Relaxed structures from a DFT study of the Σ15 (5-12)[11-2] symmetric tilt grain boundary in fluorite NiSi2

They can include metastable forms and reference structures, such as a clean host or a free molecule. Learned potentials proposed many of the starting structures, and made any amorphous part.

One form of the boundary (50 Ni and 100 Si atoms), relaxed in r2SCAN:
150
Lattice="6.5966 0 0 0 12.0437 0 0 0 25.3803" pbc="T T T"
Ni 3.985 3.002 0.429
Si 0.695 0.019 0.499
Si 0.71 6.028 0.477
Si 6.175 3.62 0.902
Ni 2.898 6.679 0.93
Si 6.191 9.686 0.97
Si 5.072 1.221 1.461
Si 5.088 7.261 1.501
Ni 1.779 10.256 1.505
Ni 0.643 1.851 1.945
Si 3.947 4.841 1.888
Si 3.98 10.885 1.949
Si 2.865 2.405 2.369
Ni 6.161 5.382 2.372
Si 2.894 8.441 2.457
Si 1.771 0.053 2.935
Si 1.752 6.056 2.909
Ni 5.092 9.119 2.892
Ni 3.951 0.618 3.397
Si 0.569 3.595 3.498
Si 0.669 9.668 3.484
Ni 2.794 4.231 3.779
Si 6.178 7.245 3.873
Si 6.152 1.226 3.973
Si 5.029 4.777 4.3
Ni 1.773 7.821 4.347
Si 5.127 10.895 4.439
Si 3.97 2.456 4.76
Si 3.975 8.419 4.828
Ni 0.734 11.523 4.834
Si 2.592 0.657 5.601
Ni 6.003 2.971 5.591
Si 1.79 3.186 5.625
Si 2.685 5.929 5.617
Ni 4.906 6.553 5.577
Si 1.823 9.682 5.772
Si 4.038 10.37 6.538
Ni 1.322 7.638 6.819
Si 4.786 4.719 6.914
Si 5.841 1.151 7.212
Ni 2.54 4.265 7.422
Si 5.815 7.139 7.465
Ni 3.579 0.412 7.685
Si 0.325 3.561 7.735
Si 0.346 9.576 7.723
Si 1.295 12.023 8.105
Si 1.41 5.986 8.325
Ni 4.776 9.051 8.318
Si 2.594 2.326 8.695
Si 2.55 8.372 8.65
Ni 5.839 5.312 8.918
Ni 0.337 1.807 9.262
Si 3.64 4.769 9.317
Si 3.661 10.804 9.256
Si 4.713 1.139 9.618
Si 4.743 7.215 9.724
Ni 1.442 10.2 9.696
Si 5.851 9.636 10.224
Si 5.853 3.537 10.309
Ni 2.563 6.626 10.27
Ni 3.651 2.924 10.745
Si 0.379 12.017 10.675
Si 0.389 5.977 10.76
Si 1.459 2.374 11.191
Si 1.473 8.428 11.171
Ni 4.79 11.448 11.248
Si 2.575 10.828 11.632
Si 2.575 4.773 11.691
Ni 5.874 7.802 11.666
Si 3.691 1.168 12.228
Si 3.691 7.204 12.184
Ni 0.398 4.192 12.254
Ni 1.488 0.557 12.654
Si 4.793 3.553 12.685
Si 4.818 9.616 12.668
Ni 2.612 9.042 13.119
Si 5.887 6.015 13.167
Si 5.902 12.024 13.189
Ni 3.699 5.364 13.62
Si 0.421 8.424 13.592
Si 0.405 2.358 13.66
Ni 4.818 1.788 14.196
Si 1.509 4.782 14.192
Si 1.525 10.823 14.151
Si 2.617 1.159 14.64
Si 2.65 7.203 14.579
Ni 5.953 10.192 14.635
Si 3.703 3.602 15.147
Ni 0.435 6.662 15.062
Si 3.731 9.639 15.059
Ni 1.505 2.925 15.582
Si 4.845 5.988 15.599
Si 4.826 11.991 15.625
Ni 2.646 11.426 16.087
Si 5.928 2.375 16.174
Si 6.028 8.448 16.188
Ni 3.803 7.812 16.469
Si 0.419 4.798 16.563
Si 0.444 10.817 16.664
Ni 4.824 4.222 17.037
Si 1.568 7.267 16.99
Si 1.469 1.149 17.129
Si 2.627 9.587 17.45
Ni 5.863 0.52 17.524
Si 2.621 3.624 17.518
Ni 1.691 5.491 18.267
Si 3.912 6.115 18.307
Si 4.806 8.858 18.315
Ni 0.593 9.073 18.281
Si 4.004 11.386 18.292
Si 4.774 2.361 18.462
Si 2.558 1.674 19.228
Ni 5.274 4.406 19.509
Si 1.811 7.325 19.604
Si 0.755 10.892 19.902
Ni 4.057 7.779 20.112
Si 0.781 4.905 20.155
Si 6.25 2.468 20.413
Si 6.272 8.483 20.425
Ni 3.018 11.632 20.375
Si 5.302 0.021 20.795
Ni 1.82 2.993 21.008
Si 5.187 6.058 21.015
Si 4.047 3.672 21.34
Si 4.003 9.717 21.385
Ni 0.757 6.732 21.608
Si 2.935 1.24 21.946
Si 2.957 7.275 22.007
Ni 6.259 10.237 21.953
Si 1.883 10.905 22.308
Ni 5.155 1.843 22.386
Si 1.854 4.829 22.414
Si 0.746 2.407 22.914
Ni 4.034 5.417 22.961
Si 0.744 8.506 22.999
Si 6.218 0.026 23.365
Ni 2.945 9.119 23.435
Si 6.208 6.067 23.45
Ni 1.807 0.596 23.938
Si 5.123 3.616 23.861
Si 5.138 9.67 23.881
Si 4.022 1.215 24.322
Ni 0.722 4.241 24.356
Si 4.021 7.271 24.381
Si 2.905 4.839 24.874
Ni 6.198 7.852 24.944
Si 2.906 10.875 24.919
Ni 5.109 11.486 25.344
Si 1.779 2.428 25.358
Si 1.804 8.49 25.376

One form of the boundary (52 Ni and 104 Si atoms), relaxed in r2SCAN:
156
Lattice="6.5966 0 0 0 12.0437 0 0 0 26.2224" pbc="T T T"
Si 2.078 1.775 0.047
Si 2.034 7.799 0.015
Ni 4.279 2.411 0.449
Si 0.94 5.38 0.491
Si 0.953 11.451 0.488
Si 6.472 2.945 0.982
Ni 3.139 5.981 0.957
Si 6.42 9.05 0.972
Si 5.396 0.592 1.408
Si 5.311 6.611 1.492
Ni 2.01 9.644 1.459
Si 4.228 10.22 1.872
Ni 0.977 1.158 2.011
Si 4.204 4.174 1.986
Si 3.158 1.791 2.424
Ni 6.389 4.75 2.407
Si 3.136 7.831 2.416
Si 1.994 5.33 2.872
Ni 5.314 8.475 2.911
Si 2.049 11.366 3.137
Ni 4.295 12.018 3.229
Si 0.844 2.956 3.502
Si 0.919 9.019 3.477
Si 6.415 6.618 3.822
Ni 3.07 3.587 3.92
Si 6.466 0.461 4.03
Ni 2.013 7.11 4.236
Si 5.274 10.288 4.442
Si 5.322 4.174 4.462
Si 4.11 1.659 4.807
Si 4.138 7.853 4.857
Ni 3.23 11.282 5.296
Ni 6.255 2.279 5.388
Si 3.123 5.414 5.383
Si 1.086 10.265 5.622
Ni 5.314 6.143 5.714
Si 1.833 3.144 5.872
Si 0.975 6.487 6.181
Si 2.318 0.908 6.476
Si 3.268 9.296 6.552
Ni 0.14 0.083 6.697
Si 4.498 11.522 7.219
Ni 1.151 8.52 7.266
Ni 2.133 4.778 7.544
Si 4.536 5.127 7.505
Si 5.519 1.922 7.597
Si 5.573 7.661 7.563
Si 0.069 10.308 8.117
Si 0 4.157 8.218
Ni 3.449 1.191 8.42
Ni 4.474 9.568 8.578
Si 1.192 0.621 8.7
Si 1.148 6.658 8.691
Si 2.277 9.032 9.142
Si 2.328 3.034 9.163
Ni 5.565 6.059 9.358
Si 3.303 5.414 9.62
Ni 0.115 2.407 9.709
Si 3.406 11.383 9.67
Si 4.538 1.845 10.235
Si 4.477 7.876 10.163
Ni 1.188 10.833 10.162
Ni 2.277 7.23 10.643
Si 5.587 10.214 10.569
Si 5.649 4.215 10.717
Si 0.106 0.6 11.124
Ni 3.429 3.668 11.186
Si 0.101 6.658 11.211
Si 1.24 3.038 11.616
Si 1.192 9.04 11.614
Ni 4.525 12.002 11.64
Si 2.337 5.453 12.14
Si 2.318 11.442 12.095
Ni 5.59 8.49 12.15
Si 3.442 1.805 12.606
Si 3.411 7.845 12.584
Ni 0.171 4.834 12.668
Ni 1.233 1.212 13.032
Si 4.562 4.245 13.127
Si 4.519 10.269 13.158
Si 5.643 0.592 13.599
Si 5.656 6.664 13.602
Ni 2.318 9.633 13.56
Si 0.177 2.993 14.084
Ni 3.458 6.062 14.068
Si 0.125 9.098 14.093
Si 1.201 11.451 14.519
Ni 4.587 2.4 14.57
Si 1.286 5.432 14.603
Si 2.368 1.823 14.983
Si 2.393 7.869 15.097
Ni 5.619 10.885 15.123
Si 3.461 4.212 15.528
Ni 0.207 7.293 15.518
Si 3.439 10.252 15.536
Ni 1.282 3.569 16.022
Si 4.602 6.713 15.983
Si 4.547 0.678 16.248
Ni 2.302 0.026 16.34
Si 5.677 3.025 16.588
Si 5.753 9.088 16.613
Si 0.182 5.426 16.933
Ni 3.527 8.457 17.031
Si 0.13 11.582 17.141
Ni 4.583 4.933 17.347
Si 1.322 1.755 17.553
Si 1.275 7.87 17.573
Si 2.487 10.385 17.919
Si 2.459 4.191 17.968
Ni 3.367 0.761 18.408
Si 3.473 6.63 18.494
Ni 0.341 9.765 18.499
Si 5.511 1.779 18.733
Ni 1.283 5.9 18.825
Si 4.764 8.9 18.983
Si 5.622 5.557 19.293
Si 4.279 11.136 19.587
Si 3.329 2.748 19.663
Ni 6.457 11.961 19.808
Si 2.098 0.521 20.33
Ni 5.445 3.524 20.377
Si 2.06 6.917 20.616
Si 1.023 4.382 20.675
Ni 4.464 7.265 20.655
Si 1.078 10.121 20.708
Si 6.528 1.736 21.228
Si 0 7.887 21.329
Ni 3.148 10.853 21.531
Ni 2.122 2.476 21.689
Si 5.448 5.386 21.802
Si 5.405 11.422 21.811
Si 4.32 3.011 22.253
Si 4.268 9.01 22.274
Ni 1.032 5.984 22.469
Si 3.293 6.63 22.731
Si 3.19 0.661 22.781
Ni 6.481 9.636 22.82
Ni 5.409 1.211 23.273
Si 2.12 4.168 23.275
Si 2.059 10.199 23.346
Si 1.009 1.83 23.68
Ni 4.319 4.814 23.754
Si 0.948 7.829 23.828
Si 6.491 11.444 24.235
Si 6.496 5.386 24.323
Ni 3.168 8.376 24.297
Si 5.404 3.004 24.725
Si 5.357 9.006 24.728
Ni 2.071 0.042 24.751
Si 4.278 0.601 25.207
Ni 1.006 3.553 25.262
Si 4.26 6.591 25.251
Si 3.185 4.199 25.695
Si 3.155 10.239 25.717
Ni 6.426 7.21 25.779
Ni 5.363 10.831 26.143

One form of the boundary (50 Ni and 100 Si atoms), relaxed in r2SCAN:
150
Lattice="6.5966 0 0 0 12.0437 0 0 0 25.3403" pbc="T T T"
Ni 5.122 5.416 0.039
Si 1.79 8.433 0.023
Si 1.823 2.433 0.059
Si 0.715 5.997 0.548
Ni 3.994 9.012 0.489
Si 0.729 12.026 0.517
Si 6.194 9.622 0.946
Ni 2.899 0.639 1.001
Si 6.237 3.611 1.008
Ni 1.824 4.195 1.544
Si 5.08 7.218 1.501
Si 5.107 1.215 1.56
Si 3.954 10.852 1.945
Si 4.024 4.788 2.049
Ni 0.643 7.843 1.975
Si 2.863 8.396 2.405
Ni 6.191 11.387 2.409
Si 2.983 2.394 2.591
Ni 5.208 3.034 2.942
Si 1.808 6.054 2.937
Si 1.766 0.039 2.991
Ni 3.964 6.636 3.423
Si 0.759 3.579 3.548
Si 0.567 9.59 3.528
Ni 2.774 10.207 3.812
Si 6.24 1.196 3.986
Si 6.146 7.233 4.022
Si 5.023 10.79 4.315
Si 5.175 4.855 4.422
Ni 1.914 1.736 4.526
Ni 0.772 5.515 4.82
Si 3.975 8.466 4.781
Ni 4.734 0.554 5.546
Ni 5.979 9.014 5.634
Si 2.53 6.756 5.667
Si 1.767 9.171 5.668
Si 2.58 11.819 5.687
Si 1.799 3.755 5.807
Si 3.584 2.198 6.429
Si 4.093 4.588 6.535
Si 4.751 10.727 6.899
Ni 1.414 1.739 6.99
Si 5.817 7.219 7.255
Si 5.856 1.157 7.367
Ni 2.515 10.282 7.458
Ni 3.554 6.479 7.738
Si 0.345 3.661 7.777
Si 0.303 9.599 7.769
Si 1.264 6.039 8.155
Ni 4.765 3.082 8.277
Si 1.417 12.014 8.367
Si 2.567 8.377 8.748
Si 2.559 2.395 8.818
Ni 5.818 11.388 8.864
Si 3.64 4.82 9.29
Ni 0.312 7.859 9.313
Si 3.633 10.816 9.339
Si 4.754 1.224 9.714
Si 4.696 7.198 9.671
Ni 1.437 4.214 9.779
Si 5.84 3.646 10.237
Ni 2.574 0.625 10.316
Si 5.829 9.618 10.315
Si 0.36 6.038 10.733
Ni 3.642 8.986 10.777
Si 0.373 12.027 10.752
Si 1.46 2.424 11.237
Si 1.445 8.432 11.231
Ni 4.771 5.442 11.275
Ni 5.858 1.805 11.665
Si 2.562 4.844 11.699
Si 2.571 10.823 11.742
Si 3.692 1.195 12.231
Si 3.668 7.226 12.254
Ni 0.381 10.259 12.25
Si 4.807 3.61 12.693
Ni 1.474 6.628 12.709
Si 4.774 9.611 12.729
Si 5.868 0.017 13.188
Ni 2.603 3.031 13.159
Si 5.882 6.047 13.218
Si 0.403 2.421 13.616
Si 0.36 8.433 13.678
Ni 3.697 11.404 13.671
Si 1.517 4.826 14.171
Ni 4.773 7.849 14.215
Si 1.49 10.829 14.23
Si 2.642 1.192 14.615
Ni 5.954 4.201 14.645
Si 2.572 7.255 14.719
Ni 0.406 0.657 15.08
Si 3.734 3.648 15.075
Si 3.613 9.65 15.261
Si 4.788 5.99 15.607
Ni 1.389 9.01 15.613
Si 4.83 12.004 15.661
Ni 2.632 5.408 16.093
Si 6.03 2.453 16.198
Si 5.837 8.465 16.218
Ni 3.822 1.837 16.482
Si 0.451 4.811 16.693
Si 0.357 10.848 16.656
Si 1.573 1.254 16.985
Si 1.421 7.188 17.092
Ni 4.682 10.307 17.196
Si 2.622 3.577 17.451
Ni 5.825 6.529 17.49
Ni 1.863 11.489 18.216
Si 4.83 2.873 18.338
Ni 0.617 3.029 18.304
Si 4.066 5.288 18.338
Si 4.016 0.225 18.357
Si 4.797 8.289 18.477
Si 3.012 9.845 19.099
Si 2.504 7.455 19.205
Si 1.846 1.316 19.569
Ni 5.182 10.305 19.66
Si 0.78 4.825 19.925
Si 0.741 10.887 20.037
Ni 4.082 1.762 20.128
Si 6.294 2.445 20.439
Ni 3.043 5.565 20.409
Si 6.251 8.383 20.447
Si 5.332 6.005 20.825
Ni 1.831 8.962 20.947
Si 5.18 0.029 21.037
Si 4.03 3.667 21.418
Ni 0.778 0.655 21.534
Si 4.038 9.648 21.489
Si 2.964 1.228 22.01
Ni 6.285 4.185 21.983
Si 2.956 7.224 21.961
Si 1.901 4.846 22.342
Ni 5.16 7.829 22.449
Si 1.843 10.819 22.384
Si 0.757 8.398 22.907
Si 0.768 2.426 22.985
Ni 4.023 11.419 22.986
Si 6.223 0.016 23.422
Ni 2.955 3.058 23.447
Si 6.236 6.005 23.403
Si 5.151 3.612 23.901
Ni 1.826 6.601 23.945
Si 5.136 9.62 23.907
Ni 0.739 10.238 24.335
Si 4.026 1.221 24.412
Si 4.035 7.2 24.369
Ni 6.216 1.784 24.92
Si 2.928 4.818 24.924
Si 2.905 10.848 24.901

One form of the boundary (50 Ni and 100 Si atoms), relaxed in r2SCAN:
150
Lattice="6.5966 0 0 0 12.0437 0 0 0 25.2193" pbc="T T T"
Ni 4.9 0.652 0.156
Si 1.577 3.625 0.18
Si 1.587 9.674 0.19
Si 0.503 1.269 0.577
Ni 3.781 4.237 0.637
Si 0.436 7.281 0.735
Si 5.951 4.837 1.208
Si 5.98 10.912 1.169
Ni 2.618 7.887 1.252
Ni 1.622 11.557 1.512
Si 4.844 2.399 1.698
Si 4.833 8.475 1.657
Si 3.791 0.028 2.125
Ni 0.44 2.978 2.121
Si 3.715 6.029 2.154
Si 2.652 3.541 2.569
Ni 5.889 6.672 2.663
Si 2.636 9.667 2.83
Ni 4.877 10.294 3.065
Si 1.513 1.193 3.188
Si 1.518 7.187 3.205
Si 0.564 10.863 3.399
Ni 3.729 1.773 3.647
Si 0.399 4.807 3.575
Ni 2.605 5.284 3.968
Si 5.988 2.326 4.176
Si 5.475 8.327 4.183
Si 4.706 5.986 4.643
Si 4.661 11.924 4.812
Ni 0.412 0.403 5.118
Si 3.675 3.587 5.115
Ni 3.644 9.594 5.115
Si 1.561 8.417 5.294
Ni 6.38 9.993 5.287
Ni 5.873 4.264 5.464
Si 2.626 1.203 5.65
Si 1.528 4.693 5.901
Si 1.911 10.854 6.026
Si 3.753 7.5 6.282
Ni 1.639 6.768 6.974
Si 4.973 9.587 7.052
Si 5.819 0.662 7.169
Ni 2.676 2.976 7.229
Si 5.072 3.068 7.184
Si 6.103 5.823 7.265
Si 0.473 8.508 7.821
Si 0.674 2.397 8.047
Ni 3.985 11.448 7.994
Ni 4.93 7.631 8.334
Si 1.686 4.865 8.398
Si 1.746 10.822 8.402
Si 2.816 1.191 8.824
Si 2.759 7.157 8.904
Ni 6.104 4.177 9.003
Si 3.847 3.565 9.289
Si 3.85 9.556 9.292
Ni 0.601 0.536 9.38
Ni 1.651 8.99 9.84
Si 4.986 5.958 9.884
Si 5.02 12.04 9.859
Si 6.069 8.316 10.291
Si 6.123 2.351 10.41
Ni 2.793 5.335 10.402
Ni 3.898 1.811 10.825
Si 0.57 10.784 10.81
Si 0.6 4.775 10.913
Ni 4.957 10.144 11.227
Si 1.722 1.164 11.308
Si 1.697 7.19 11.309
Si 2.776 9.59 11.775
Si 2.835 3.565 11.887
Ni 6.112 6.591 11.881
Si 3.878 11.977 12.221
Ni 0.636 2.944 12.346
Si 3.926 5.956 12.342
Si 5.009 2.37 12.8
Si 5.02 8.419 12.79
Ni 1.697 11.392 12.766
Ni 2.815 7.806 13.246
Si 6.093 10.775 13.187
Si 6.161 4.762 13.345
Si 0.617 1.132 13.778
Si 0.646 7.207 13.817
Ni 3.979 4.156 13.862
Ni 4.974 0.486 14.122
Si 1.764 3.568 14.267
Si 1.752 9.644 14.308
Ni 6.157 9.065 14.73
Si 2.806 12.016 14.735
Si 2.882 6.015 14.764
Si 3.945 8.503 15.179
Ni 0.708 5.372 15.272
Si 3.961 2.377 15.44
Ni 1.719 1.75 15.675
Si 5.079 4.857 15.815
Si 5.083 10.851 15.798
Si 6.032 1.181 16.008
Si 6.198 7.237 16.184
Ni 2.868 10.271 16.257
Ni 3.992 6.76 16.577
Si 1.122 3.716 16.793
Si 0.609 9.718 16.786
Si 1.89 6.058 17.253
Si 1.936 0.119 17.421
Ni 2.952 2.45 17.725
Si 2.922 8.456 17.725
Ni 6.184 11.641 17.728
Ni 0.216 2.05 17.897
Si 5.035 3.627 17.903
Ni 0.724 7.78 18.074
Si 3.971 10.841 18.26
Si 5.069 7.351 18.511
Si 4.686 1.19 18.636
Si 2.844 4.544 18.891
Ni 4.958 5.276 19.584
Si 1.624 2.456 19.661
Si 1.524 8.976 19.793
Ni 3.92 9.068 19.839
Si 0.777 11.382 19.778
Si 0.494 6.22 19.875
Si 6.123 3.535 20.431
Ni 2.612 0.595 20.603
Si 5.923 9.646 20.656
Ni 1.667 4.413 20.944
Si 4.85 1.222 21.012
Si 4.91 7.179 21.007
Si 3.781 10.853 21.434
Si 3.837 4.886 21.513
Ni 0.492 7.867 21.613
Si 2.746 2.488 21.901
Si 2.75 8.479 21.899
Ni 5.995 11.507 21.99
Si 1.576 0.004 22.469
Ni 4.945 3.053 22.45
Si 1.611 6.085 22.494
Si 0.528 3.728 22.901
Ni 3.804 6.709 23.011
Si 0.474 9.693 23.019
Si 6.027 1.259 23.42
Ni 2.699 10.233 23.434
Si 5.996 7.269 23.523
Ni 1.639 1.9 23.837
Si 4.9 4.853 23.919
Si 4.875 10.88 23.918
Si 3.821 2.453 24.385
Ni 0.485 5.453 24.491
Si 3.761 8.479 24.497
Si 2.718 0.066 24.831
Si 2.671 6.087 24.952
Ni 5.961 9.1 24.955

The cleaved cell (52 Ni and 104 Si atoms), relaxed in r2SCAN:
156
Lattice="6.5966 0 0 0 12.0437 0 0 0 39.2224" pbc="T T F"
Si 1.243 10.3 6.614
Si 2.291 0.458 7.04
Si 2.252 6.702 7.026
Si 3.289 9.007 7.268
Ni 0.053 0.008 7.52
Si 4.41 11.464 7.789
Si 4.501 5.516 7.943
Ni 1.027 8.436 7.945
Si 5.472 7.731 8.313
Si 5.586 1.899 8.363
Ni 2.253 4.923 8.451
Si 0 4.214 8.695
Ni 3.39 1.247 8.941
Si 0.002 10.249 8.866
Ni 4.401 9.61 9.336
Si 1.164 0.703 9.352
Si 1.111 6.653 9.351
Si 2.293 3.071 9.794
Si 2.215 9.052 9.786
Ni 5.581 6.031 10.005
Si 3.388 5.421 10.337
Si 3.375 11.461 10.29
Ni 0.094 2.474 10.406
Si 4.505 1.87 10.804
Si 4.484 7.865 10.83
Ni 1.165 10.879 10.817
Ni 2.286 7.267 11.3
Si 5.554 10.253 11.255
Si 5.618 4.239 11.366
Si 0.089 0.646 11.789
Si 0.117 6.659 11.846
Ni 3.427 3.642 11.861
Ni 4.5 0.019 12.267
Si 1.233 3.061 12.274
Si 1.21 9.075 12.272
Si 2.309 11.465 12.74
Si 2.334 5.463 12.768
Ni 5.615 8.501 12.796
Si 3.42 7.872 13.233
Si 3.434 1.824 13.278
Ni 0.166 4.855 13.327
Ni 1.226 1.227 13.701
Si 4.568 4.241 13.781
Si 4.518 10.296 13.778
Si 5.633 0.619 14.236
Si 5.659 6.683 14.248
Ni 2.333 9.663 14.224
Si 0.171 3.016 14.742
Ni 3.46 6.071 14.697
Si 0.14 9.112 14.741
Ni 4.59 2.411 15.249
Si 1.201 11.465 15.176
Si 1.289 5.454 15.253
Si 2.366 1.839 15.641
Si 2.392 7.884 15.737
Ni 5.615 10.903 15.749
Si 3.463 4.236 16.178
Ni 0.208 7.313 16.169
Si 3.439 10.27 16.192
Si 4.603 6.725 16.623
Ni 1.287 3.594 16.672
Si 4.539 0.691 16.904
Ni 2.294 0.04 17.002
Si 5.682 3.044 17.248
Si 5.741 9.105 17.253
Si 0.18 5.449 17.584
Ni 3.52 8.461 17.678
Si 0.125 11.598 17.794
Ni 4.583 4.954 17.999
Si 1.329 1.779 18.202
Si 1.268 7.884 18.226
Si 2.462 4.211 18.624
Si 2.477 10.39 18.572
Ni 3.367 0.777 19.063
Ni 0.324 9.776 19.142
Si 3.469 6.643 19.151
Si 5.506 1.789 19.384
Ni 1.277 5.918 19.482
Si 4.762 8.9 19.636
Si 5.618 5.576 19.947
Si 4.27 11.135 20.234
Si 3.326 2.763 20.319
Ni 6.448 11.966 20.456
Si 2.091 0.53 20.978
Ni 5.445 3.54 21.024
Si 1.022 4.392 21.33
Si 2.059 6.934 21.273
Ni 4.461 7.267 21.316
Si 1.062 10.123 21.361
Si 6.526 1.744 21.867
Si 6.587 7.903 21.998
Ni 3.134 10.855 22.174
Ni 2.117 2.486 22.34
Si 5.441 5.384 22.468
Si 5.392 11.424 22.454
Si 4.315 3.02 22.899
Si 4.261 9.017 22.922
Ni 1.027 5.994 23.115
Si 3.188 0.666 23.42
Si 3.286 6.632 23.395
Ni 6.465 9.653 23.49
Ni 5.407 1.218 23.894
Si 2.106 4.173 23.93
Si 2.049 10.206 23.99
Si 1 1.831 24.329
Ni 4.307 4.803 24.429
Si 0.95 7.841 24.471
Ni 3.168 8.39 24.934
Si 6.489 11.469 24.89
Si 6.488 5.391 24.971
Ni 2.077 0.047 25.389
Si 5.393 2.978 25.383
Si 5.348 9.023 25.401
Si 4.283 0.603 25.84
Ni 0.983 3.555 25.901
Si 4.265 6.609 25.897
Si 3.168 4.168 26.361
Ni 6.428 7.22 26.397
Si 3.157 10.247 26.369
Ni 5.369 10.863 26.813
Si 2.058 1.775 26.912
Si 2.038 7.809 26.881
Ni 4.276 2.362 27.334
Si 0.94 5.399 27.349
Si 0.957 11.453 27.365
Ni 3.128 5.974 27.778
Si 6.441 9.045 27.833
Si 6.449 3.001 27.864
Ni 2.014 9.643 28.29
Si 5.315 0.559 28.41
Si 5.314 6.623 28.351
Si 4.277 10.27 28.738
Ni 0.9 1.176 28.822
Si 4.264 4.216 28.765
Si 3.127 1.705 29.32
Ni 6.424 4.851 29.288
Si 3.128 7.722 29.251
Ni 5.305 8.441 29.672
Si 2.003 5.457 29.818
Si 1.901 11.48 30.038
Si 0.908 3.027 30.258
Ni 4.199 11.977 30.333
Ni 3.096 3.596 30.523
Si 0.793 9.072 30.549
Ni 3.083 9.585 30.576
Si 6.442 0.47 30.922
Si 6.413 6.677 30.897
Ni 2.081 7.241 31.24
Si 5.247 4.203 31.332
Si 5.38 10.184 31.422
Si 4.128 1.883 31.796
Si 4.302 8.102 31.891
Ni 6.413 2.402 32.072
Si 2.927 5.19 32.206
Ni 4.924 6.099 32.481
Si 2.032 2.958 32.609

The cleaved cell (52 Ni and 104 Si atoms), relaxed in r2SCAN:
156
Lattice="6.5966 0 0 0 12.0437 0 0 0 39.2224" pbc="T T F"
Si 4.423 5.358 6.875
Ni 0.732 8.562 7.005
Si 5.363 7.563 7.238
Si 5.564 1.851 7.314
Ni 2.204 4.85 7.397
Si 6.563 4.191 7.616
Si 0.125 10.503 7.8
Ni 3.362 1.257 7.851
Si 1.132 0.662 8.096
Si 1.076 6.659 8.132
Ni 4.57 9.58 8.212
Si 2.279 9.113 8.559
Si 2.264 3.026 8.684
Ni 5.542 5.951 8.925
Si 3.427 11.415 9.066
Si 3.343 5.432 9.227
Ni 0.074 2.436 9.318
Si 4.481 1.836 9.686
Si 4.469 7.839 9.658
Ni 1.225 10.903 9.805
Si 5.607 10.278 10.122
Ni 2.268 7.289 10.158
Si 5.588 4.191 10.274
Si 0.116 0.634 10.695
Ni 3.381 3.623 10.746
Si 0.112 6.656 10.692
Si 1.203 9.073 11.138
Ni 4.511 0.017 11.156
Si 1.203 3.037 11.179
Si 2.313 5.478 11.632
Ni 5.591 8.483 11.644
Si 2.335 11.474 11.66
Si 3.4 7.863 12.099
Si 3.436 1.814 12.168
Ni 0.152 4.857 12.211
Ni 1.231 1.233 12.626
Si 4.514 10.283 12.636
Si 4.547 4.235 12.657
Si 5.635 0.613 13.119
Si 5.643 6.684 13.115
Ni 2.326 9.647 13.114
Si 0.169 3.024 13.638
Ni 3.442 6.062 13.578
Si 0.13 9.093 13.586
Ni 4.593 2.413 14.135
Si 1.274 5.446 14.132
Si 1.204 11.456 14.06
Si 2.376 1.844 14.541
Si 2.387 7.879 14.617
Ni 5.612 10.877 14.607
Ni 0.2 7.31 15.045
Si 3.456 4.233 15.062
Si 3.441 10.261 15.068
Si 4.594 6.723 15.494
Ni 1.284 3.591 15.573
Si 4.548 0.68 15.777
Ni 2.308 0.035 15.887
Si 5.678 3.045 16.135
Si 5.742 9.105 16.129
Si 0.178 5.452 16.469
Ni 3.521 8.463 16.558
Si 0.122 11.59 16.635
Ni 4.581 4.958 16.879
Si 1.318 1.763 17.09
Si 1.267 7.895 17.098
Si 2.459 4.218 17.506
Si 2.486 10.389 17.46
Ni 3.372 0.792 17.952
Si 3.471 6.65 18.028
Ni 0.326 9.797 18.02
Si 5.501 1.818 18.287
Ni 1.279 5.93 18.363
Si 4.757 8.921 18.505
Si 5.62 5.577 18.826
Si 4.285 11.158 19.117
Si 3.331 2.782 19.207
Ni 6.459 11.988 19.352
Si 2.101 0.554 19.869
Ni 5.445 3.558 19.93
Si 2.063 6.952 20.149
Si 1.025 4.417 20.214
Ni 4.467 7.294 20.186
Si 1.08 10.139 20.235
Si 6.53 1.763 20.764
Si 6.593 7.92 20.872
Ni 3.146 10.875 21.061
Ni 2.12 2.513 21.231
Si 5.451 5.419 21.344
Si 5.399 11.446 21.348
Si 4.319 3.041 21.801
Si 4.272 9.036 21.804
Ni 1.034 6.024 22.004
Si 3.186 0.688 22.307
Si 3.297 6.663 22.26
Ni 6.478 9.669 22.367
Ni 5.404 1.231 22.804
Si 2.12 4.205 22.814
Si 2.056 10.231 22.878
Si 1.002 1.858 23.219
Ni 4.323 4.855 23.296
Si 0.956 7.863 23.367
Ni 3.178 8.406 23.821
Si 6.486 11.474 23.785
Si 6.5 5.421 23.859
Si 5.405 3.031 24.247
Ni 2.072 0.074 24.28
Si 5.355 9.038 24.275
Si 4.277 0.623 24.743
Ni 0.996 3.586 24.794
Si 4.274 6.629 24.791
Si 3.178 4.228 25.225
Si 3.152 10.27 25.241
Ni 6.441 7.245 25.317
Ni 5.357 10.852 25.713
Si 2.072 1.808 25.799
Si 2.049 7.827 25.759
Ni 4.284 2.443 26.178
Si 0.956 5.411 26.256
Si 0.953 11.484 26.255
Si 6.464 3.013 26.749
Ni 3.145 6.001 26.697
Si 6.417 9.067 26.756
Si 5.342 0.623 27.18
Si 5.315 6.626 27.244
Ni 2.026 9.671 27.186
Ni 0.935 1.202 27.734
Si 4.251 4.209 27.715
Si 4.208 10.267 27.665
Si 3.111 7.835 28.141
Si 3.131 1.843 28.161
Ni 6.425 4.825 28.186
Si 2.038 5.4 28.671
Ni 5.266 8.446 28.663
Si 1.987 11.426 28.905
Ni 4.203 0.051 29.011
Si 0.924 3.023 29.224
Si 0.878 9.041 29.161
Ni 3.123 3.619 29.565
Si 6.382 0.57 29.655
Si 6.413 6.622 29.676
Ni 2.026 7.235 29.999
Si 5.028 10.234 30.156
Si 5.309 4.117 30.262
Si 4.185 7.749 30.637
Ni 0.612 10.7 30.687
Si 4.131 1.672 30.822
Ni 6.464 2.311 31.079
Ni 3.132 11.52 31.158
Si 3.022 5.379 31.281
Ni 5.288 5.996 31.493
Si 2.108 2.974 31.599
Si 1.698 8.915 31.678
Si 1.051 0.512 31.967
Si 0.894 6.62 32.033
Si 3.941 9.404 32.329
Si 5.3 11.332 32.347
